Relaxed structures from a DFT study of CH2NH adsorbed on Al-terminated Al3Ti(110)

They can include metastable forms and reference structures, such as a clean host or a free molecule. Learned potentials proposed many of the starting structures, and made any amorphous part.

A slab (Al66CH3NTi18), relaxed in rev-vdW-DF2 with the first 48 atoms held:
89
Lattice="10.842 0 0 -2.7105 12.9145 0 0 0 25" pbc="T T F"
Al 1.355 2.152 6
Al 4.066 2.152 6
Al 6.776 2.152 6
Al 9.487 2.152 6
Al -1.355 6.457 6
Al 1.355 6.457 6
Al 4.066 6.457 6
Al 6.776 6.457 6
Al -1.355 10.762 6
Al 1.355 10.762 6
Al 4.066 10.762 6
Al 6.776 10.762 6
Al 0 0 7.355
Ti 2.711 0 7.355
Al 5.421 0 7.355
Ti 8.132 0 7.355
Ti 0 4.305 7.355
Al 2.71 4.305 7.355
Ti 5.421 4.305 7.355
Al 8.132 4.305 7.355
Al 0 8.61 7.355
Ti 2.711 8.61 7.355
Al 5.421 8.61 7.355
Ti 8.131 8.61 7.355
Al 1.355 2.152 8.71
Al 4.066 2.152 8.71
Al 6.776 2.152 8.71
Al 9.487 2.152 8.71
Al -1.355 6.457 8.71
Al 1.355 6.457 8.71
Al 4.066 6.457 8.71
Al 6.776 6.457 8.71
Al -1.355 10.762 8.71
Al 1.355 10.762 8.71
Al 4.066 10.762 8.71
Al 6.776 10.762 8.71
Ti 0 0 10.066
Al 2.711 0 10.066
Ti 5.421 0 10.066
Al 8.132 0 10.066
Al 0 4.305 10.066
Ti 2.71 4.305 10.066
Al 5.421 4.305 10.066
Ti 8.132 4.305 10.066
Ti 0 8.61 10.066
Al 2.711 8.61 10.066
Ti 5.421 8.61 10.066
Al 8.131 8.61 10.066
Al 6.78 2.15 11.409
Al 9.501 2.14 11.407
Al 1.359 2.151 11.409
Al 4.066 2.153 11.404
Al 4.056 6.448 11.404
Al 6.769 6.447 11.402
Al 1.348 6.457 11.402
Al 9.484 6.456 11.402
Al 1.35 10.784 11.425
Al 4.066 10.762 11.389
Al 6.782 10.764 11.381
Al -1.344 10.782 11.514
Ti 8.154 0.002 12.761
Ti -0.001 4.31 12.784
Ti 5.423 4.308 12.776
Ti 2.699 8.609 12.776
Ti 8.081 8.579 12.754
Al 5.48 0.038 12.873
Al 2.707 4.315 12.946
Al 5.387 8.58 12.934
Al -0.028 8.655 12.93
Ti 0.049 12.887 12.929
Al 8.133 4.318 12.969
Al -2.693 12.863 12.971
Al 4.102 2.213 14.043
Al 6.679 10.729 14.017
Al 4.092 10.776 14.03
Al 1.357 2.16 14.063
Al 6.797 2.169 14.069
Al 9.501 2.162 14.058
Al 1.34 6.462 14.056
Al 4.051 6.459 14.061
Al 6.758 6.457 14.056
Al 9.467 6.479 14.056
Al 1.494 10.663 14.09
Al -1.607 10.493 14.27
N 0.481 11.973 14.987
H 1.039 12.645 15.528
C -0.669 11.431 15.759
H -1.307 12.253 16.135
H -0.345 10.821 16.621

A slab (Al66CH3NTi18), relaxed in rev-vdW-DF2 with the first 48 atoms held:
89
Lattice="10.842 0 0 -2.7105 12.9145 0 0 0 25" pbc="T T F"
Al 1.355 2.152 6
Al 4.066 2.152 6
Al 6.776 2.152 6
Al 9.487 2.152 6
Al -1.355 6.457 6
Al 1.355 6.457 6
Al 4.066 6.457 6
Al 6.776 6.457 6
Al -1.355 10.762 6
Al 1.355 10.762 6
Al 4.066 10.762 6
Al 6.776 10.762 6
Al 0 0 7.355
Ti 2.711 0 7.355
Al 5.421 0 7.355
Ti 8.132 0 7.355
Ti 0 4.305 7.355
Al 2.71 4.305 7.355
Ti 5.421 4.305 7.355
Al 8.132 4.305 7.355
Al 0 8.61 7.355
Ti 2.711 8.61 7.355
Al 5.421 8.61 7.355
Ti 8.131 8.61 7.355
Al 1.355 2.152 8.71
Al 4.066 2.152 8.71
Al 6.776 2.152 8.71
Al 9.487 2.152 8.71
Al -1.355 6.457 8.71
Al 1.355 6.457 8.71
Al 4.066 6.457 8.71
Al 6.776 6.457 8.71
Al -1.355 10.762 8.71
Al 1.355 10.762 8.71
Al 4.066 10.762 8.71
Al 6.776 10.762 8.71
Ti 0 0 10.066
Al 2.711 0 10.066
Ti 5.421 0 10.066
Al 8.132 0 10.066
Al 0 4.305 10.066
Ti 2.71 4.305 10.066
Al 5.421 4.305 10.066
Ti 8.132 4.305 10.066
Ti 0 8.61 10.066
Al 2.711 8.61 10.066
Ti 5.421 8.61 10.066
Al 8.131 8.61 10.066
Al 1.351 2.144 11.415
Al 4.072 2.146 11.415
Al 6.774 2.151 11.396
Al 9.49 2.15 11.397
Al -1.353 6.453 11.402
Al 1.356 6.453 11.403
Al 4.061 6.454 11.401
Al 6.781 6.455 11.4
Al -1.364 10.764 11.416
Al 1.365 10.765 11.414
Al 4.081 10.777 11.457
Al 6.76 10.775 11.455
Ti 2.712 0.001 12.78
Ti 0.008 4.318 12.771
Ti 5.416 4.336 12.784
Ti 2.695 8.582 12.757
Al 5.421 8.56 12.829
Ti 8.149 8.58 12.76
Ti 8.133 0.026 12.899
Al 8.135 4.337 12.934
Al 2.71 4.309 12.971
Al 0.002 8.598 12.953
Al -2.705 12.911 12.971
Al 2.709 12.908 12.973
Al 6.751 2.222 14.026
Al 9.514 2.221 14.026
Al 1.36 2.163 14.068
Al 4.066 2.164 14.069
Al -1.346 6.461 14.058
Al 1.355 6.458 14.056
Al 4.054 6.471 14.063
Al 6.785 6.474 14.068
Al 3.972 10.606 14.111
Al 6.872 10.609 14.107
Al -1.329 10.752 14.07
Al 1.332 10.751 14.07
C 5.426 12.419 15.236
N 5.424 10.91 15.347
H 4.54 12.833 15.749
H 6.312 12.831 15.75
H 5.425 10.527 16.303
